Relaxed structures from a DFT study of an O vacancy holding one H in amorphous In-Ga-Zn oxide (In:Ga:Zn = 1:2:1)

They can include metastable forms and reference structures, such as a clean host or a free molecule. Learned potentials proposed many of the starting structures, and made any amorphous part.

A periodic cell (Ga36HIn18O98Zn18, charge +1), relaxed in r2SCAN:
171
Lattice="12.9681 0 0 0 12.9681 0 0 0 12.9681" pbc="T T T"
Ga 5.763 10.86 0.079
Ga 11.353 8.477 0.175
O 0.141 1.566 0.35
O 4.98 5.09 0.349
Ga 1.134 6.313 0.272
O 11.646 10.358 0.335
O 2.536 7.634 0.371
Zn 3.018 3.664 0.521
O 12.716 5.02 0.523
O 6.78 9.366 0.669
Ga 8.556 9.93 0.74
O 9.59 8.308 0.771
O 12.899 7.768 0.885
O 7.176 11.924 0.975
In 11.213 1.395 1.112
O 4.653 12.024 1.08
O 7.634 3.69 1.191
O 3.565 1.986 1.344
O 2.229 5.2 1.337
Ga 8.986 6.599 1.268
O 1.908 10.293 1.282
Ga 1.695 1.249 1.429
O 9.156 1.172 1.389
Zn 3.723 6.423 1.417
O 7.197 6.503 1.639
Ga 6.298 4.909 1.682
Ga 0.906 8.938 1.948
Ga 0.116 4.113 2.107
Zn 6.276 8.19 2.144
Ga 11.273 11.021 2.093
O 11.433 3.178 2.203
O 9.444 10.683 2.225
Ga 8.026 2.232 2.333
Ga 6.056 12.635 2.317
O 11.685 12.737 2.422
O 6.403 1.462 2.49
O 1.265 2.713 2.497
O 10.094 5.898 2.468
In 3.055 11.607 2.525
O 1.395 12.829 2.624
O 4.54 7.579 2.669
O 12.354 9.723 2.893
Zn 4.614 2.154 3.03
O 5.334 4.261 3.033
O 1.65 7.941 3.309
O 4.399 0.038 3.491
O 7.427 8.556 3.688
O 6.68 11.516 3.669
O 0.519 4.778 3.827
Ga 3.401 8.376 3.838
Ga 0.031 0.256 3.87
O 8.915 2.749 3.852
Ga 10.785 2.899 3.875
O 3.619 10.227 3.972
In 8.344 10.392 4.044
Ga 10.341 6.026 4.228
Zn 0.618 6.627 4.278
In 1.887 3.14 4.45
Ga 11.789 9.114 4.517
O 11.644 1.47 4.593
O 3.936 2.908 4.741
O 11.678 7.257 4.652
Ga 5.059 4.466 4.842
O 1.391 1.155 4.926
O 10.935 4.396 4.961
Ga 7.356 7.332 5.003
O 10.118 9.67 4.959
O 12.41 11.927 5.091
In 5.331 12.135 5.101
O 5.87 6.26 5.171
O 8.872 6.292 5.336
O 3.317 8.172 5.69
Zn 10.945 0.005 5.753
In 8.472 3.064 5.9
O 6.361 3.54 5.874
Zn 3.085 10.063 5.93
O 12.866 9.267 6.041
O 6.54 0.568 6.08
O 8.169 10.87 6.168
Ga 2.067 0.326 6.336
O 0.705 6.384 6.272
O 1.867 11.443 6.328
O 1.419 3.65 6.422
In 12.494 4.518 6.362
O 3.92 5.165 6.397
O 3.902 0.332 6.728
O 9.469 0.803 6.674
Zn 2.565 6.803 6.74
O 7.426 8.043 6.749
O 4.958 10.671 6.661
Ga 0.041 11.018 6.66
Ga 9.73 10.069 6.762
H 6.687 4.492 6.935
In 5.33 2.057 6.97
Ga 5.36 6.239 6.966
In 12.225 7.613 7.146
O 11.139 11.222 7.211
In 8.943 6.676 7.435
Zn 6.058 9.215 7.44
In 7.848 12.555 7.388
O 11.125 5.832 7.529
O 11.92 2.912 7.694
Ga 2.65 4.164 7.702
O 6.797 5.208 7.682
O 10.191 8.49 7.711
O 1.004 0.63 7.859
Ga 10.28 2.015 7.87
Ga 4.556 12.007 7.908
O 4.967 7.584 8.077
O 3.913 2.895 8.215
O 2.428 5.905 8.461
O 0.613 10.985 8.605
O 6.752 2.191 8.655
O 6.138 12.441 8.711
Ga 0.302 2.134 8.762
O 8.82 11.248 8.835
Zn 10.703 11.832 8.982
O 10.863 0.709 9.079
O 1.52 3.481 9.186
In 7.698 3.945 9.207
Zn 10.738 4.779 9.157
O 12.649 8.191 9.186
O 3.365 11.503 9.174
Ga 1.691 12.382 9.178
O 9.652 3.111 9.292
O 8.938 5.78 9.338
O 5.927 9.577 9.502
In 10.458 8.671 9.847
Ga 5.339 7.853 9.87
Ga 0.289 9.816 9.946
O 2.101 0.814 10.245
In 3.339 2.595 10.247
Ga 2.857 6.047 10.214
In 6.455 0.859 10.3
O 11.438 10.484 10.325
O 8.519 8.509 10.364
In 7.717 10.439 10.406
Zn 4.638 10.867 10.449
Zn 12.719 6.739 10.534
O 12.625 2.083 10.568
O 4.083 4.701 10.584
O 11.914 4.972 10.636
O 3.634 7.692 10.596
In 10.45 1.75 10.83
O 6.311 6.684 10.89
Zn 0.606 3.932 11.017
Zn 8.292 6.71 11.013
O 8.298 1.135 11.173
O 4.827 1.536 11.323
O 7.107 4.062 11.262
O 1.365 6.011 11.331
O 1.456 9.662 11.328
O 6.245 11.689 11.36
O 0.249 12.172 11.401
O 11.32 7.723 11.493
Ga 5.565 5.127 11.568
Ga 0.928 1.057 11.701
O 2.064 2.961 11.927
Ga 11.546 11.553 11.883
Ga 2.95 8.754 11.994
O 4.276 10.005 12.131
O 8.999 10.839 12.133
O 10.678 0.141 12.299
O 10.126 3.134 12.386
Ga 8.46 3.886 12.536
Zn 11.115 4.866 12.455
O 9.161 5.693 12.546
Zn 1.521 11.277 12.636
In 8.56 12.87 12.795
O 2.265 0.103 12.916
Zn 4.123 0.69 12.886

A periodic cell (Ga36HIn18O98Zn18, charge +1), relaxed in HSE06:
171
Lattice="12.9681 0 0 0 12.9681 0 0 0 12.9681" pbc="T T T"
Ga 5.761 10.848 0.076
Ga 11.365 8.483 0.163
Ga 1.145 6.321 0.271
O 2.535 7.663 0.345
O 11.633 10.358 0.338
O 0.106 1.52 0.357
O 5.128 5.258 0.361
O 12.717 5.024 0.531
Zn 2.808 3.595 0.593
O 6.782 9.364 0.687
Ga 8.559 9.916 0.744
O 9.614 8.311 0.778
O 12.907 7.774 0.868
O 7.159 11.922 0.969
In 11.199 1.348 1.137
O 4.646 12.004 1.08
O 7.665 3.707 1.197
O 3.539 1.962 1.334
O 2.274 5.245 1.3
Zn 3.779 6.455 1.325
Ga 9.043 6.603 1.291
O 1.883 10.308 1.294
Ga 1.661 1.21 1.429
O 9.147 1.166 1.386
Ga 6.365 4.955 1.715
O 7.296 6.523 1.79
Ga 0.908 8.933 1.946
Ga 0.036 4.104 2.111
Ga 11.259 10.992 2.1
O 11.4 3.132 2.223
Zn 6.288 8.193 2.178
O 9.432 10.668 2.236
Ga 8.018 2.234 2.323
Ga 6.05 12.631 2.312
O 1.28 2.759 2.416
O 11.687 12.702 2.432
O 6.397 1.458 2.453
O 10.179 5.912 2.47
In 3.058 11.599 2.524
O 4.541 7.576 2.659
O 1.403 12.827 2.654
O 12.347 9.703 2.892
Zn 4.627 2.197 2.978
O 5.429 4.245 3.045
O 1.637 7.923 3.298
O 4.413 0.014 3.489
O 6.734 11.59 3.699
O 0.5 4.771 3.799
Ga 3.388 8.352 3.821
O 7.38 8.599 3.755
Ga 0.021 0.234 3.883
O 8.89 2.728 3.861
Ga 10.753 2.879 3.904
O 3.589 10.198 3.935
In 8.342 10.398 4.059
Ga 10.363 6.014 4.238
Zn 0.611 6.613 4.282
In 1.846 3.155 4.412
Ga 11.799 9.105 4.521
O 11.619 1.44 4.582
O 3.872 2.967 4.634
O 11.682 7.257 4.678
Ga 5.047 4.452 4.834
O 1.367 1.177 4.919
O 10.134 9.686 4.943
O 10.958 4.385 4.964
Ga 7.357 7.319 5.011
O 12.424 11.922 5.113
In 5.378 12.211 5.107
O 5.885 6.234 5.18
O 8.893 6.309 5.33
O 3.296 8.172 5.672
Zn 10.948 12.964 5.767
In 8.405 3.007 5.905
O 6.301 3.5 5.893
Zn 3.116 10.079 5.884
O 6.572 0.595 6.135
O 12.859 9.268 6.05
O 8.199 10.857 6.189
Ga 2.076 0.341 6.31
O 0.706 6.375 6.28
O 1.89 11.457 6.33
O 1.411 3.665 6.402
In 12.489 4.512 6.386
O 3.918 5.159 6.398
O 4.988 10.705 6.625
O 3.915 0.357 6.715
O 9.477 0.772 6.711
Zn 2.575 6.794 6.741
Ga 9.769 10.058 6.741
Ga 0.065 11.015 6.666
O 7.433 8.013 6.76
H 6.651 4.463 6.964
Ga 5.362 6.22 6.963
In 5.355 2.052 7.071
In 12.245 7.61 7.149
O 11.152 11.213 7.222
In 8.973 6.686 7.418
Zn 6.067 9.215 7.417
In 7.861 12.525 7.408
O 11.142 5.838 7.532
O 11.912 2.894 7.692
Ga 2.641 4.154 7.695
O 6.765 5.17 7.697
O 10.206 8.49 7.709
O 1.026 0.642 7.841
Ga 10.27 2.009 7.883
Ga 4.565 12.017 7.883
O 4.966 7.589 8.041
O 3.892 2.889 8.243
O 2.453 5.886 8.471
O 0.625 11.001 8.601
O 6.734 2.216 8.722
O 6.128 12.473 8.707
Ga 0.294 2.118 8.765
O 8.804 11.271 8.875
Zn 10.689 11.838 8.978
O 10.841 0.713 9.102
Ga 1.72 12.393 9.142
O 1.504 3.472 9.177
In 7.704 3.958 9.216
Zn 10.729 4.779 9.155
O 12.655 8.21 9.176
O 3.386 11.521 9.154
O 9.643 3.114 9.291
O 8.935 5.788 9.306
O 5.943 9.571 9.481
Ga 5.333 7.855 9.831
In 10.474 8.686 9.836
Ga 0.285 9.839 9.94
O 2.069 0.81 10.238
Ga 2.864 6.03 10.226
In 6.449 0.852 10.32
In 3.316 2.588 10.268
O 11.436 10.492 10.322
O 8.552 8.523 10.375
In 7.723 10.427 10.42
Zn 4.659 10.864 10.427
Zn 12.731 6.757 10.534
O 12.601 2.074 10.561
O 4.072 4.687 10.648
O 11.91 4.994 10.625
O 3.642 7.681 10.578
In 10.426 1.746 10.841
O 6.317 6.681 10.82
Zn 0.583 3.928 10.983
Zn 8.291 6.719 10.991
O 8.279 1.12 11.193
O 4.797 1.497 11.303
O 7.123 4.088 11.26
O 1.365 6.015 11.329
O 1.469 9.675 11.3
O 6.257 11.67 11.356
O 0.223 12.164 11.419
O 11.333 7.749 11.478
Ga 5.583 5.152 11.568
Ga 0.897 1.045 11.697
O 2.004 2.928 11.917
Ga 11.527 11.553 11.89
Ga 2.956 8.759 11.96
O 4.286 10 12.106
O 8.989 10.837 12.149
O 10.655 0.136 12.303
O 10.114 3.152 12.358
Zn 11.122 4.864 12.44
Ga 8.464 3.913 12.538
O 9.159 5.716 12.557
Zn 1.504 11.268 12.636
In 8.547 12.86 12.804
O 2.24 0.095 12.913
Zn 4.099 0.68 12.886

A periodic cell (Ga36HIn18O98Zn18, charge +1), relaxed in r2SCAN:
171
Lattice="12.9681 0 0 0 12.9681 0 0 0 12.9681" pbc="T T T"
Ga 11.4 8.537 0.096
Ga 5.754 10.872 0.064
O 0.047 1.458 0.303
Ga 1.143 6.343 0.268
O 2.607 7.639 0.289
O 11.7 10.42 0.318
O 12.682 5.029 0.503
O 5.155 5.169 0.476
Zn 2.678 3.586 0.701
O 6.772 9.379 0.68
O 12.926 7.8 0.841
O 9.695 8.348 0.821
Ga 8.568 9.875 0.752
O 7.1 11.961 0.967
In 11.139 1.422 1.129
O 7.665 3.592 1.106
O 4.604 12.012 1.095
Ga 9.155 6.587 1.24
O 3.431 1.912 1.326
O 2.256 5.285 1.337
Zn 3.801 6.447 1.308
O 1.837 10.312 1.284
Ga 1.569 1.187 1.41
O 9.102 1.137 1.514
Ga 6.543 4.973 1.678
O 7.389 6.587 1.713
Ga 0.844 8.968 1.982
Ga 12.825 4.156 2.117
Ga 11.247 11.024 2.076
Zn 6.308 8.186 2.156
O 9.41 10.726 2.23
O 1.127 2.789 2.338
O 11.265 3.148 2.306
Ga 6.007 12.625 2.325
Ga 7.933 2.243 2.385
O 11.653 12.744 2.405
O 6.301 1.47 2.482
O 10.256 5.883 2.47
In 3.007 11.596 2.521
O 4.586 7.495 2.704
O 1.35 12.829 2.657
O 12.266 9.696 2.917
Zn 4.477 1.987 2.986
O 1.64 7.929 3.282
O 6.238 4.402 3.369
O 4.337 0.03 3.542
O 7.372 8.704 3.726
O 6.667 11.582 3.704
O 0.324 4.815 3.822
Ga 3.404 8.347 3.799
Ga 12.912 0.236 3.876
O 8.756 2.905 3.914
O 3.68 3.459 3.93
O 3.605 10.195 3.915
Ga 10.629 2.85 4.01
In 8.357 10.517 4.116
Ga 10.438 5.997 4.228
In 1.693 3.191 4.336
Zn 0.62 6.664 4.311
O 11.549 1.423 4.613
Ga 11.691 9.156 4.579
Ga 4.878 4.551 4.739
O 11.661 7.274 4.735
O 1.322 1.204 4.896
In 7.678 4.325 5.012
Ga 7.376 7.503 5.035
O 10.839 4.356 5.075
O 10.002 9.616 5.07
O 12.348 11.887 5.061
O 6.032 6.248 5.233
O 8.795 6.181 5.202
In 5.335 12.166 5.162
O 3.311 8.181 5.657
O 5.988 3.466 5.798
Zn 10.863 12.904 5.796
Zn 3.039 10.07 5.861
O 12.849 9.264 6.034
O 6.518 0.602 6.1
O 8.212 11.112 6.249
Ga 2 0.334 6.303
O 0.756 6.357 6.277
O 1.82 11.454 6.251
O 1.475 3.65 6.379
In 12.51 4.496 6.387
O 3.968 5.182 6.376
O 3.835 0.372 6.678
O 9.518 0.997 6.674
O 7.64 8.248 6.722
O 4.889 10.656 6.667
Ga 0 11.01 6.657
Zn 2.659 6.812 6.753
Ga 9.584 10.029 6.934
Ga 5.605 5.922 7.025
In 12.252 7.581 7.148
In 5.423 2.012 7.158
O 11.085 11.245 7.17
O 7.295 5.173 7.442
Zn 6.036 9.174 7.413
O 11.134 5.762 7.512
In 8.956 6.648 7.484
In 7.855 12.801 7.47
O 12.006 2.856 7.7
Ga 2.679 4.177 7.697
O 10.265 8.364 7.703
O 0.966 0.589 7.848
Ga 10.442 1.886 7.938
Ga 4.372 12.006 7.887
O 5.248 7.371 8.053
O 3.967 2.958 8.265
O 2.538 5.909 8.459
O 0.565 10.95 8.565
O 6.801 2.253 8.749
O 5.891 12.575 8.685
Ga 0.434 2.133 8.763
O 9.134 10.501 8.888
Zn 10.711 11.722 8.994
O 12.773 8.116 9.136
O 10.904 0.588 9.186
O 9.692 3.061 9.205
O 1.565 3.537 9.184
In 7.756 4.017 9.177
Zn 10.768 4.771 9.178
O 3.245 11.449 9.196
H 8.307 12.954 9.232
Ga 1.576 12.355 9.261
O 9.03 5.782 9.428
O 5.915 9.546 9.452
Ga 5.413 7.79 9.849
In 10.31 8.755 9.829
Ga 0.301 9.731 9.894
O 2.098 0.896 10.159
Ga 2.876 6.053 10.236
In 6.507 0.829 10.321
In 3.384 2.631 10.3
In 7.711 10.325 10.435
O 11.517 10.443 10.365
Zn 4.67 10.905 10.371
O 12.677 2.121 10.531
Zn 12.686 6.738 10.518
O 3.668 7.713 10.509
O 8.465 8.409 10.614
O 4.068 4.704 10.721
O 11.913 4.958 10.664
In 10.607 1.773 10.843
O 6.322 6.639 10.924
Zn 0.613 3.977 11.026
O 7.128 4.078 11.229
Zn 8.331 6.59 11.155
O 0.315 12.224 11.242
O 4.842 1.506 11.336
O 1.36 6.015 11.323
O 1.478 9.669 11.29
O 6.303 11.679 11.312
O 11.338 7.813 11.413
O 8.113 1.468 11.594
Ga 0.974 1.104 11.673
Ga 5.602 5.105 11.65
Ga 11.639 11.595 11.837
O 2.001 2.919 11.949
Ga 2.994 8.767 11.916
O 4.284 10.06 12.078
O 8.964 10.842 12.164
O 10.648 0.12 12.264
O 10.175 3.049 12.413
Ga 8.313 3.234 12.398
Zn 11.02 4.881 12.454
O 9.251 5.681 12.595
Zn 1.549 11.243 12.566
O 2.22 0.071 12.882
Zn 4.079 0.677 12.872
In 8.581 12.833 12.876

A periodic cell (Ga36HIn18O98Zn18, charge +1), relaxed in HSE06:
171
Lattice="12.9681 0 0 0 12.9681 0 0 0 12.9681" pbc="T T T"
Ga 11.385 8.523 0.106
Ga 5.757 10.86 0.059
O 0.041 1.489 0.314
Ga 1.14 6.346 0.26
O 2.597 7.646 0.264
O 11.657 10.4 0.344
O 12.677 5.036 0.5
O 5.16 5.181 0.455
Zn 2.687 3.587 0.668
O 6.777 9.385 0.7
O 12.919 7.802 0.841
O 9.688 8.351 0.842
Ga 8.569 9.882 0.764
O 7.097 11.957 0.965
In 11.149 1.388 1.15
O 7.643 3.574 1.093
O 4.608 11.996 1.092
O 3.445 1.921 1.314
O 2.264 5.287 1.304
Zn 3.797 6.463 1.284
Ga 9.145 6.592 1.255
O 1.808 10.314 1.303
Ga 1.577 1.2 1.405
O 9.111 1.137 1.503
Ga 6.535 4.964 1.662
O 7.381 6.574 1.727
Ga 0.826 8.963 1.994
Ga 12.844 4.146 2.098
Ga 11.23 11.002 2.099
Zn 6.308 8.177 2.173
O 1.153 2.798 2.333
O 11.285 3.134 2.289
O 9.398 10.715 2.26
Ga 6.011 12.61 2.324
Ga 7.94 2.234 2.374
O 11.671 12.715 2.401
O 6.318 1.45 2.502
O 10.219 5.88 2.498
In 3.006 11.591 2.506
O 4.568 7.506 2.694
O 1.373 12.847 2.661
O 12.254 9.686 2.94
Zn 4.479 1.975 2.975
O 1.623 7.916 3.279
O 6.216 4.401 3.355
O 4.35 0.009 3.532
O 7.373 8.69 3.75
O 6.687 11.591 3.716
O 0.346 4.812 3.794
Ga 3.381 8.341 3.79
Ga 12.928 0.235 3.871
O 8.773 2.921 3.888
O 3.565 10.184 3.891
Ga 10.648 2.86 3.992
O 3.69 3.417 3.981
In 8.349 10.496 4.135
Ga 10.44 5.988 4.245
In 1.694 3.202 4.332
Zn 0.603 6.654 4.318
O 11.549 1.416 4.574
Ga 11.682 9.142 4.597
O 11.649 7.271 4.742
Ga 4.882 4.534 4.757
O 1.329 1.219 4.891
In 7.673 4.331 4.948
Ga 7.385 7.483 5.048
O 10.879 4.351 5.068
O 10.003 9.623 5.085
O 12.378 11.908 5.078
O 8.793 6.149 5.22
O 6.044 6.231 5.233
In 5.37 12.21 5.155
O 3.291 8.177 5.644
O 6.03 3.479 5.803
Zn 3.069 10.08 5.841
Zn 10.882 12.924 5.787
O 6.529 0.619 6.131
O 12.828 9.266 6.055
Ga 2.03 0.334 6.269
O 0.735 6.367 6.292
O 8.227 11.112 6.258
O 1.837 11.454 6.281
O 1.467 3.68 6.367
In 12.509 4.506 6.414
O 3.984 5.173 6.383
O 4.924 10.674 6.627
O 3.863 0.371 6.655
O 9.537 1.005 6.674
O 7.64 8.223 6.727
Ga 0.011 11.013 6.658
Zn 2.654 6.804 6.751
Ga 9.604 10.042 6.947
Ga 5.608 5.935 7.027
In 5.446 2.045 7.163
In 12.248 7.588 7.174
O 11.097 11.254 7.173
Zn 6.044 9.176 7.411
O 7.269 5.207 7.505
O 11.134 5.77 7.518
In 8.945 6.65 7.505
In 7.883 12.801 7.461
O 12.005 2.854 7.706
Ga 2.677 4.163 7.695
O 10.258 8.365 7.723
O 1.019 0.62 7.82
Ga 10.434 1.897 7.948
Ga 4.429 12.014 7.853
O 5.223 7.389 8.034
O 3.944 2.921 8.252
O 2.543 5.888 8.457
O 0.559 10.99 8.587
O 5.931 12.553 8.689
Ga 0.428 2.124 8.763
O 6.777 2.28 8.772
O 9.139 10.513 8.898
Zn 10.729 11.733 8.996
O 12.777 8.146 9.143
O 3.294 11.454 9.146
H 8.336 0.026 9.202
O 10.894 0.604 9.194
O 9.681 3.067 9.205
O 1.567 3.515 9.18
In 7.756 4.028 9.187
Zn 10.76 4.776 9.187
Ga 1.654 12.365 9.168
O 9.036 5.789 9.433
O 5.935 9.534 9.446
Ga 5.401 7.788 9.832
In 10.313 8.771 9.836
Ga 0.291 9.766 9.911
O 2.068 0.851 10.174
Ga 2.875 6.041 10.232
In 6.488 0.832 10.305
In 3.358 2.607 10.289
In 7.722 10.326 10.437
O 11.504 10.455 10.376
Zn 4.691 10.891 10.357
O 12.679 2.11 10.528
Zn 12.687 6.751 10.523
O 3.666 7.701 10.502
O 8.482 8.429 10.629
O 4.062 4.69 10.713
O 11.917 4.964 10.662
In 10.627 1.778 10.848
O 6.314 6.635 10.895
Zn 0.612 3.971 11.023
O 7.125 4.088 11.225
Zn 8.325 6.602 11.155
O 4.809 1.47 11.299
O 1.36 6.014 11.315
O 1.496 9.692 11.274
O 6.321 11.661 11.312
O 11.345 7.839 11.41
O 0.242 12.213 11.362
O 8.045 1.448 11.611
Ga 5.594 5.108 11.631
Ga 0.942 1.062 11.683
O 1.999 2.902 11.933
Ga 2.992 8.773 11.897
Ga 11.568 11.58 11.878
O 4.305 10.041 12.06
O 8.971 10.854 12.181
O 10.612 0.138 12.273
O 10.13 3.059 12.368
Ga 8.276 3.199 12.385
Zn 11.005 4.876 12.449
O 9.261 5.723 12.605
Zn 1.49 11.244 12.599
O 2.209 0.074 12.896
Zn 4.063 0.671 12.865
In 8.56 12.84 12.877
